Relaxed structures: Fm-3m NdN(100) on I-4 Cu2ZnSnS4(100)

4 cells of NdN(100) on 1 of Cu2ZnSnS4(100), with [001] along [010]; the film is strained by +4.9% and +4.7% in the plane and −2.5% along its normal. The learned potential PET-MAD placed the film on the substrate, for up to three pairs of terminations. DFT then relaxed up to 6 Å on each side of the interface, with the rest of the substrate held and the rest of the film rigid, and the same atoms of each slab alone.

The interface (18 Cu, 36 N, 36 Nd, 36 S, 9 Sn and 9 Zn atoms), relaxed in r2SCAN+rVV10:
144
Lattice="5.3958 0 0 0 10.7689 0 0 0 60.48" pbc="T T F"
S 1.843 4.797 7.44
S 3.369 6.274 7.544
Sn 2.123 8.341 8.654
Zn 5.387 5.524 8.83
Cu 2.264 3.329 9.029
Cu 0.347 10.395 9.419
S 1.499 1.409 9.962
S 4.068 4.079 10.115
S 4.008 9.297 10.127
S 1.252 6.74 10.338
Cu 2.706 5.37 11.433
Zn 2.773 10.751 11.426
Sn 0.036 2.68 11.518
Cu 5.345 8.118 11.58
S 4.066 6.667 12.785
S 1.294 9.521 12.795
S 4.011 1.289 12.911
S 1.458 4.083 12.893
Cu 0 0 14.19
Cu 2.698 2.692 14.19
Zn 0 5.385 14.19
Sn 2.698 8.077 14.19
S 1.393 1.3 15.461
S 3.968 4.085 15.495
S 1.305 6.684 15.618
S 4.125 9.469 15.583
Zn 2.698 0 16.888
Sn 0 2.692 16.888
Cu 2.698 5.385 16.888
Cu 0 8.077 16.888
S 4.091 6.684 18.159
S 1.27 9.469 18.193
S 4.003 1.3 18.316
S 1.428 4.085 18.281
Cu 0 0 19.586
Cu 2.698 2.692 19.586
Zn 0 5.385 19.586
Sn 2.698 8.077 19.586
S 1.393 1.3 20.856
S 3.968 4.085 20.891
S 1.305 6.684 21.013
S 4.125 9.469 20.979
Zn 2.698 0 22.284
Sn 0 2.692 22.284
Cu 2.698 5.385 22.284
Cu 0 8.077 22.284
S 4.091 6.684 23.554
S 1.27 9.469 23.589
S 4.003 1.3 23.711
S 1.428 4.085 23.677
Cu 0 0 24.982
Cu 2.698 2.692 24.982
Zn 0 5.385 24.982
Sn 2.698 8.077 24.982
S 1.368 1.309 26.251
S 4.021 3.988 26.289
S 1.262 6.715 26.377
S 4.036 9.593 26.379
Cu 2.556 5.219 27.543
Cu 0.06 8.265 27.599
Zn 2.596 0.088 27.784
Sn 5.32 2.539 27.783
S 3.977 6.731 28.469
S 1.569 3.806 29.042
S 1.156 9.62 29.082
S 3.937 1.246 29.464
Zn 0.226 5.631 29.512
Sn 3.138 8.41 30.128
Cu 2.505 2.447 30.907
S 1.407 6.83 30.948
Cu 5.09 10.342 30.864
S 4.503 4.546 31.36
Nd 5.082 2.21 32.793
N 2.206 2.399 32.828
Nd 2.334 10.399 32.849
Nd 2.238 4.938 32.859
Nd 4.965 7.855 32.909
N 5.124 10.465 32.852
N 4.918 4.947 33
N 2.662 8.118 33.145
Nd 2.324 2.308 35.313
N 5.017 2.296 35.274
Nd 4.995 5.025 35.341
N 2.295 5.061 35.307
N 5.141 7.715 35.33
Nd 5.028 10.458 35.334
N 2.302 10.573 35.31
Nd 2.268 7.692 35.356
N 2.321 2.353 37.841
Nd 5.019 2.353 37.841
Nd 2.321 5.046 37.841
N 5.019 5.046 37.841
N 2.321 7.738 37.841
Nd 5.019 7.738 37.841
Nd 2.321 10.43 37.841
N 5.019 10.43 37.841
Nd 2.321 2.353 40.349
N 5.019 2.353 40.349
N 2.321 5.046 40.349
Nd 5.019 5.046 40.349
Nd 2.321 7.738 40.349
N 5.019 7.738 40.349
N 2.321 10.43 40.349
Nd 5.019 10.43 40.349
N 2.321 2.353 42.857
Nd 5.019 2.353 42.857
Nd 2.321 5.046 42.857
N 5.019 5.046 42.857
N 2.321 7.738 42.857
Nd 5.019 7.738 42.857
Nd 2.321 10.43 42.857
N 5.019 10.43 42.857
Nd 2.321 2.353 45.364
N 5.019 2.353 45.364
N 2.321 5.046 45.364
Nd 5.019 5.046 45.364
Nd 2.321 7.738 45.364
N 5.019 7.738 45.364
N 2.321 10.43 45.364
Nd 5.019 10.43 45.364
N 2.321 2.353 47.872
Nd 5.019 2.353 47.872
Nd 2.321 5.046 47.872
N 5.019 5.046 47.872
N 2.321 7.738 47.872
Nd 5.019 7.738 47.872
Nd 2.321 10.43 47.872
N 5.019 10.43 47.872
Nd 2.325 2.354 50.466
Nd 5.023 5.046 50.466
Nd 2.325 7.738 50.466
Nd 5.023 10.431 50.466
N 5.013 2.355 50.554
N 2.315 5.048 50.554
N 5.013 7.74 50.554
N 2.315 10.432 50.554
N 2.322 2.344 52.866
N 5.02 5.037 52.866
N 2.322 7.729 52.866
N 5.02 10.421 52.866
Nd 5.02 2.353 52.953
Nd 2.322 5.045 52.953
Nd 5.02 7.737 52.953
Nd 2.322 10.43 52.953

The strained slab of Fm-3m NdN(100) alone (36 N and 36 Nd atoms), relaxed in r2SCAN+rVV10:
72
Lattice="5.3958 0 0 0 10.7689 0 0 0 33.6" pbc="T T F"
Nd 4.915 2.418 6.832
Nd 2.216 5.113 6.832
Nd 4.92 7.806 6.832
Nd 2.217 10.491 6.833
N 2.479 2.167 6.904
N 5.177 4.859 6.904
N 2.467 7.559 6.903
N 5.177 10.244 6.904
N 5.004 2.333 9.22
N 2.309 5.027 9.22
N 5.005 7.717 9.22
N 2.31 10.409 9.222
Nd 2.255 2.378 9.258
Nd 4.951 5.07 9.259
Nd 2.259 7.763 9.261
Nd 4.952 10.456 9.26
N 2.291 2.348 11.79
Nd 4.989 2.348 11.79
Nd 2.291 5.04 11.79
N 4.989 5.04 11.79
N 2.291 7.732 11.79
Nd 4.989 7.732 11.79
Nd 2.291 10.424 11.79
N 4.989 10.424 11.79
Nd 2.291 2.348 14.297
N 4.989 2.348 14.297
N 2.291 5.04 14.297
Nd 4.989 5.04 14.297
Nd 2.291 7.732 14.297
N 4.989 7.732 14.297
N 2.291 10.424 14.297
Nd 4.989 10.424 14.297
N 2.291 2.348 16.805
Nd 4.989 2.348 16.805
Nd 2.291 5.04 16.805
N 4.989 5.04 16.805
N 2.291 7.732 16.805
Nd 4.989 7.732 16.805
Nd 2.291 10.424 16.805
N 4.989 10.424 16.805
Nd 2.291 2.348 19.312
N 4.989 2.348 19.312
N 2.291 5.04 19.312
Nd 4.989 5.04 19.312
Nd 2.291 7.732 19.312
N 4.989 7.732 19.312
N 2.291 10.424 19.312
Nd 4.989 10.424 19.312
N 2.291 2.348 21.82
Nd 4.989 2.348 21.82
Nd 2.291 5.04 21.82
N 4.989 5.04 21.82
N 2.291 7.732 21.82
Nd 4.989 7.732 21.82
Nd 2.291 10.424 21.82
N 4.989 10.424 21.82
Nd 2.295 2.348 24.414
Nd 4.993 5.04 24.414
Nd 2.295 7.733 24.414
Nd 4.993 10.425 24.414
N 4.982 2.349 24.503
N 2.284 5.042 24.503
N 4.982 7.734 24.503
N 2.284 10.426 24.503
N 2.292 2.338 26.814
N 4.99 5.031 26.814
N 2.292 7.723 26.814
N 4.99 10.415 26.814
Nd 4.989 2.347 26.901
Nd 2.292 5.039 26.901
Nd 4.989 7.731 26.901
Nd 2.292 10.424 26.901

The interface (18 Cu, 36 N, 36 Nd, 36 S, 9 Sn and 9 Zn atoms), relaxed in r2SCAN+rVV10:
144
Lattice="5.3958 0 0 0 10.7689 0 0 0 60.48" pbc="T T F"
S 1.429 9.623 6.831
S 3.938 6.584 6.895
Sn 2.661 8.156 8.144
Cu 0.255 10.191 8.537
Zn 5.148 5.97 8.595
Cu 2.686 2.675 9.362
S 1.24 1.166 9.688
S 4.138 4.163 9.74
S 1.423 6.748 9.838
S 4.058 9.38 9.819
Cu 2.729 5.372 11.115
Cu 0.019 8.05 11.099
Zn 2.709 10.719 11.113
Sn 0.029 2.676 11.204
S 4.102 6.687 12.415
S 1.463 4.11 12.549
S 1.262 9.462 12.453
S 3.975 1.28 12.578
Cu 0 0 13.841
Cu 2.698 2.692 13.841
Zn 0 5.385 13.841
Sn 2.698 8.077 13.841
S 1.393 1.3 15.112
S 3.968 4.085 15.146
S 4.125 9.469 15.234
S 1.305 6.684 15.269
Zn 2.698 0 16.539
Sn 0 2.692 16.539
Cu 2.698 5.385 16.539
Cu 0 8.077 16.539
S 4.091 6.684 17.81
S 1.27 9.469 17.844
S 1.428 4.085 17.932
S 4.003 1.3 17.967
Cu 0 0 19.237
Cu 2.698 2.692 19.237
Zn 0 5.385 19.237
Sn 2.698 8.077 19.237
S 1.393 1.3 20.508
S 3.968 4.085 20.542
S 4.125 9.469 20.63
S 1.305 6.684 20.665
Zn 2.698 0 21.935
Sn 0 2.692 21.935
Cu 2.698 5.385 21.935
Cu 0 8.077 21.935
S 4.091 6.684 23.206
S 1.27 9.469 23.24
S 1.428 4.085 23.328
S 4.003 1.3 23.363
Cu 0 0 24.633
Cu 2.698 2.692 24.633
Zn 0 5.385 24.633
Sn 2.698 8.077 24.633
S 1.387 1.328 25.889
S 3.937 4.096 25.961
S 4.12 9.478 26.029
S 1.313 6.666 26.052
Sn 5.35 2.671 27.329
Cu 0.044 8.056 27.342
Zn 2.613 10.739 27.322
Cu 2.637 5.338 27.405
S 3.989 6.774 28.561
S 1.285 9.458 28.661
S 4.092 1.148 28.811
S 1.266 4.135 28.833
Cu 2.716 2.674 29.33
Zn 0.452 6.195 29.595
Sn 3.199 8.644 30.145
Cu 5.142 10.303 30.18
S 1.681 7.029 31.231
S 0.656 0.699 31.846
Nd 3.136 0.42 33.381
Nd 0.301 3.258 33.419
Nd 3.155 5.675 33.419
Nd 0.273 8.496 33.374
N 0.41 0.415 33.547
N 3.248 3.259 33.519
N 3.341 8.809 33.508
N 0.131 5.677 33.565
N 3.048 0.505 35.838
N 0.459 8.488 35.818
Nd 0.411 0.461 35.893
N 0.418 3.079 35.853
Nd 3.057 3.085 35.885
Nd 0.43 5.862 35.891
N 2.989 5.889 35.852
Nd 3.035 8.492 35.852
N 0.388 0.449 38.395
Nd 3.086 0.449 38.395
Nd 0.388 3.141 38.395
N 3.086 3.141 38.395
N 0.388 5.834 38.395
Nd 3.086 5.834 38.395
Nd 0.388 8.526 38.395
N 3.086 8.526 38.395
Nd 0.388 0.449 40.903
N 3.086 0.449 40.903
N 0.388 3.141 40.903
Nd 3.086 3.141 40.903
Nd 0.388 5.834 40.903
N 3.086 5.834 40.903
N 0.388 8.526 40.903
Nd 3.086 8.526 40.903
N 0.388 0.449 43.41
Nd 3.086 0.449 43.41
Nd 0.388 3.141 43.41
N 3.086 3.141 43.41
N 0.388 5.834 43.41
Nd 3.086 5.834 43.41
Nd 0.388 8.526 43.41
N 3.086 8.526 43.41
Nd 0.388 0.449 45.918
N 3.086 0.449 45.918
N 0.388 3.141 45.918
Nd 3.086 3.141 45.918
Nd 0.388 5.834 45.918
N 3.086 5.834 45.918
N 0.388 8.526 45.918
Nd 3.086 8.526 45.918
N 0.388 0.449 48.426
Nd 3.086 0.449 48.426
Nd 0.388 3.141 48.426
N 3.086 3.141 48.426
N 0.388 5.834 48.426
Nd 3.086 5.834 48.426
Nd 0.388 8.526 48.426
N 3.086 8.526 48.426
Nd 0.393 0.45 51.02
Nd 3.09 3.142 51.02
Nd 0.393 5.834 51.02
Nd 3.09 8.526 51.02
N 3.08 0.451 51.108
N 0.382 3.143 51.108
N 3.08 5.835 51.108
N 0.382 8.528 51.108
N 0.39 0.44 53.42
N 3.087 3.132 53.42
N 0.39 5.824 53.42
N 3.087 8.517 53.42
Nd 3.087 0.448 53.507
Nd 0.389 3.141 53.507
Nd 3.087 5.833 53.507
Nd 0.389 8.525 53.507
